Relaxed surfaces of ScZrFe4 (F-43m)

Miller indices refer to the conventional cell with roughly a = 7.1 Å. A slab's termination, or an adsorbate's site, needn't be the most stable one. Unless it was free, the lattice is the bulk crystal's, which may come from another functional.

A (111) slab (12 Fe, 3 Sc and 3 Zr atoms, net moment 23.5 μB), relaxed in r2SCAN with the first 6 atoms held:
18
Lattice="4.9992 0 0 -2.4996 4.3295 0 0 0 25.7162" pbc="T T F"
Fe -1.246 2.167 11.582
Fe 1.246 2.167 11.582
Fe 0 4.326 11.582
Zr 0 0 13.114
Fe 2.5 1.443 13.628
Sc 0 2.886 14.134
Fe 0 1.431 7.578
Fe -1.26 3.614 7.578
Fe 1.26 3.614 7.578
Zr 2.5 1.443 8.947
Fe 0 2.886 9.544
Sc 0 0 10.062
Fe 1.263 0.729 15.69
Fe 3.737 0.729 15.69
Fe 2.5 2.871 15.69
Zr 0 2.886 17.136
Fe 0 0 17.684
Sc 2.5 1.443 18.266

A (111) slab (12 Fe, 3 Sc and 3 Zr atoms, net moment 22.6 μB), relaxed in r2SCAN with the first 8 atoms held:
18
Lattice="4.9992 0 0 -2.4996 4.3295 0 0 0 26.7394" pbc="T T F"
Fe 2.5 1.443 11.076
Sc 0 2.886 11.582
Fe 1.253 0.724 13.111
Fe 3.746 0.724 13.111
Fe 2.5 2.882 13.111
Zr 0 2.886 14.643
Fe 0 0 15.158
Sc 2.5 1.443 15.664
Sc 0 0 7.569
Fe -1.24 2.17 9.028
Fe 1.24 2.17 9.028
Fe 0 4.318 9.028
Zr 0 0 10.555
Fe 0 1.439 17.191
Fe -1.253 3.61 17.191
Fe 1.253 3.61 17.191
Zr 2.5 1.443 18.683
Fe 0 2.886 19.073

A (311) slab (20 Fe, 5 Sc and 5 Zr atoms, net moment 38.6 μB), relaxed in r2SCAN with the first 11 atoms held:
30
Lattice="4.9992 0 0 -2.4996 8.2903 0 0 0 24.8583" pbc="T T F"
Fe 1.246 2.639 10.695
Fe 3.753 2.639 10.695
Fe 0 6.785 10.7
Zr 2.5 5.276 10.963
Fe 2.5 0.75 11.763
Sc 0 4.522 12.562
Fe 2.5 3.017 12.832
Fe -1.246 7.161 12.826
Fe 1.246 7.161 12.826
Zr 0 1.507 13.095
Fe 2.5 5.272 13.895
Fe 0 0.014 7.653
Sc 2.5 3.831 8.208
Fe 0 2.224 8.632
Fe -1.285 6.413 8.639
Fe 1.285 6.413 8.639
Zr 2.5 0.727 8.833
Fe 0 4.523 9.643
Sc 0 0.005 10.459
Sc 2.5 0.759 14.673
Fe 1.27 3.4 14.982
Fe 3.729 3.4 14.982
Fe 2.5 7.527 14.957
Zr 0 6.021 15.216
Fe 0 1.513 16.01
Sc 2.5 5.316 16.936
Fe 0 3.753 17.004
Fe -1.24 7.957 16.975
Fe 1.24 7.957 16.975
Zr 2.5 2.241 17.325

A (100) slab (24 Fe, 6 Sc and 6 Zr atoms, net moment 46.8 μB), relaxed in r2SCAN:
36
Lattice="7.07 0 0 0 7.07 0 0 0 25.605" pbc="T T F"
Sc 0 0 7.56
Fe 4.459 0.835 8.457
Fe 6.233 2.61 8.457
Fe 0.837 4.46 8.457
Fe 2.611 6.235 8.457
Zr 1.841 1.841 9.252
Zr 5.229 5.229 9.252
Fe 6.199 0.869 10.145
Fe 0.871 6.201 10.145
Fe 4.43 2.639 10.154
Fe 2.64 4.431 10.154
Sc 3.535 0 11.034
Sc 0 3.535 11.033
Fe 0.887 0.888 11.919
Fe 2.646 2.647 11.921
Fe 4.424 4.423 11.921
Fe 6.183 6.182 11.919
Zr 5.306 1.767 12.802
Zr 1.764 5.302 12.802
Fe 2.646 0.888 13.684
Fe 0.887 2.647 13.686
Fe 6.183 4.423 13.686
Fe 4.424 6.182 13.684
Sc 0 0 14.571
Sc 3.535 3.535 14.571
Fe 4.43 0.896 15.451
Fe 6.199 2.666 15.46
Fe 0.871 4.404 15.46
Fe 2.64 6.174 15.451
Zr 1.841 1.694 16.353
Zr 5.229 5.376 16.353
Fe 6.233 0.925 17.148
Fe 4.459 2.7 17.148
Fe 2.611 4.37 17.148
Fe 0.837 6.145 17.148
Sc 0 3.535 18.045

A (110) slab (20 Fe, 5 Sc and 5 Zr atoms, net moment 37.6 μB), relaxed in r2SCAN with the first 12 atoms held:
30
Lattice="4.9992 0 0 0 7.07 0 0 0 26.2516" pbc="T T F"
Fe 1.246 0.886 11.253
Fe 3.753 0.886 11.253
Sc 2.5 3.535 11.253
Zr 0 5.302 11.253
Fe 0 2.649 12.499
Fe 2.5 6.184 12.506
Sc 0 0 13.752
Zr 2.5 1.767 13.752
Fe 1.253 4.421 13.752
Fe 3.746 4.421 13.752
Fe 0 2.649 15.006
Fe 2.5 6.184 14.999
Fe 0 2.68 7.617
Fe 2.5 6.146 7.616
Sc 0 7.017 8.679
Zr 2.5 1.789 8.751
Fe 1.253 4.408 8.807
Fe 3.746 4.408 8.807
Fe 0 2.628 9.993
Fe 2.5 6.194 9.979
Sc 2.5 3.548 16.214
Zr 0 5.299 16.243
Fe 1.247 0.884 16.284
Fe 3.752 0.884 16.284
Fe 0 2.617 17.526
Fe 2.5 6.216 17.534
Fe 1.255 4.408 18.625
Fe 3.744 4.408 18.625
Zr 2.5 1.841 18.661
Sc 0 6.993 18.754

A (331) slab (28 Fe, 7 Sc and 7 Zr atoms, net moment 53.7 μB), relaxed in r2SCAN with the first 16 atoms held:
42
Lattice="4.9992 0 0 2.4996 10.8956 0 0 0 26.1537" pbc="T T F"
Sc 2.5 4.014 10.949
Fe 1.246 1.436 11.557
Fe 3.753 1.436 11.557
Fe 2.5 6.88 11.561
Zr 2.5 9.749 12.166
Fe 4.999 3.438 12.366
Sc 4.999 8.028 12.571
Fe 1.253 5.45 13.179
Fe 3.746 5.45 13.179
Fe 4.999 10.894 13.183
Zr 2.5 2.867 13.788
Fe 2.5 7.452 13.988
Sc 4.999 1.147 14.193
Fe 4.999 4.013 14.805
Fe 3.753 9.464 14.801
Fe 6.246 9.464 14.801
Fe 4.999 2.361 7.615
Sc 4.999 6.892 7.745
Fe 1.223 4.353 8.394
Fe 3.776 4.353 8.394
Fe 4.999 9.768 8.433
Zr 2.5 1.755 8.924
Fe 2.5 6.291 9.134
Sc 2.5 10.805 9.235
Fe 4.999 2.849 9.938
Fe 3.754 8.297 9.925
Fe 6.245 8.297 9.925
Zr 4.999 5.743 10.561
Fe 4.999 10.329 10.724
Zr 4.999 6.896 15.41
Fe 2.5 0.549 15.615
Sc 2.5 5.169 15.77
Fe 1.252 2.585 16.41
Fe 3.747 2.585 16.41
Fe 2.5 8.055 16.442
Zr 4.999 0.08 17.028
Fe 4.999 4.55 17.212
Sc 4.999 9.138 17.546
Fe 2.5 1.105 17.925
Fe 3.738 6.486 17.932
Fe 6.261 6.486 17.932
Zr 2.499 3.942 18.487

A (211) slab (32 Fe, 8 Sc and 8 Zr atoms, net moment 62.3 μB), relaxed in r2SCAN with the first 16 atoms held:
48
Lattice="4.9992 0 0 0 12.2455 0 0 0 26.5491" pbc="T T F"
Fe 2.5 0.506 11.829
Zr 2.5 5.102 11.829
Fe 0 6.634 11.833
Sc 2.5 8.164 11.829
Fe 1.253 10.716 12.549
Fe 3.746 10.716 12.549
Zr 0 1.02 13.273
Fe 2.5 2.553 13.276
Sc 0 4.082 13.273
Fe 0 8.67 13.273
Fe 1.246 6.634 13.992
Fe 3.753 6.634 13.992
Sc 2.5 0 14.716
Fe 2.5 4.588 14.716
Zr 2.5 9.184 14.716
Fe 0 10.716 14.72
Fe 0 0.53 7.66
Fe 1.249 10.77 8.306
Fe 3.75 10.77 8.306
Sc 2.5 4.204 8.846
Zr 2.5 1.038 8.947
Fe 0 2.525 8.993
Fe 2.5 8.685 8.952
Fe 1.288 6.623 9.732
Fe 3.711 6.623 9.732
Zr 0 9.139 10.304
Fe 0 4.608 10.384
Fe 2.5 10.723 10.385
Sc 0 12.242 10.411
Fe 1.259 2.571 11.081
Fe 3.74 2.571 11.081
Fe 1.263 2.57 15.461
Fe 3.736 2.57 15.461
Sc 0 8.167 16.144
Fe 0 0.499 16.169
Zr 0 5.092 16.158
Fe 2.5 6.627 16.156
Fe 1.231 10.719 16.892
Fe 3.768 10.719 16.892
Zr 2.5 1.01 17.527
Fe 0 2.518 17.577
Fe 2.5 8.693 17.591
Sc 2.5 4.126 17.762
Fe 1.241 6.71 18.229
Fe 3.758 6.71 18.229
Fe 2.5 10.757 18.949
Zr 0 9.192 19.009
Sc 0 0.03 19.061

A (210) slab (28 Fe, 7 Sc and 7 Zr atoms, net moment 54.6 μB), relaxed in r2SCAN with the first 15 atoms held:
42
Lattice="7.07 0 0 -3.535 7.9045 0 0 0 25.6742" pbc="T T F"
Fe 4.421 1.185 11.054
Fe 2.649 5.135 11.058
Zr -1.767 3.952 11.452
Fe 2.649 2.77 11.846
Fe -2.649 6.72 11.851
Sc 0 1.581 12.243
Fe 2.649 0.392 12.639
Fe 0.886 4.346 12.635
Zr 1.767 7.114 13.033
Fe 4.421 1.977 13.432
Fe -0.886 5.932 13.427
Sc 3.535 4.743 13.824
Fe -0.886 3.554 14.22
Fe -2.649 7.508 14.216
Zr 1.767 2.371 14.614
Sc 6.893 0.156 7.578
Fe 0.883 2.797 8.046
Fe -0.839 6.711 8.023
Zr 1.732 5.528 8.395
Fe 4.415 0.302 8.764
Fe -0.863 4.382 8.778
Sc 3.632 3.105 8.933
Fe 4.393 5.929 9.407
Fe 6.177 1.96 9.482
Zr 1.765 0.783 9.869
Fe 0.912 3.56 10.28
Fe 2.657 7.5 10.275
Sc -0.017 6.324 10.715
Fe 6.195 1.192 15.027
Fe 0.872 5.12 15.028
Sc 0.004 7.894 15.367
Fe 4.455 2.751 15.8
Fe 2.655 6.713 15.801
Zr -1.816 5.55 16.255
Fe 0.906 0.418 16.571
Fe 2.651 4.329 16.554
Sc 0.069 3.196 17.095
Fe 2.706 1.923 17.279
Fe 0.883 5.961 17.309
Zr 5.361 0.715 17.698
Fe -0.793 7.547 18.021
Fe 4.416 3.458 18.059
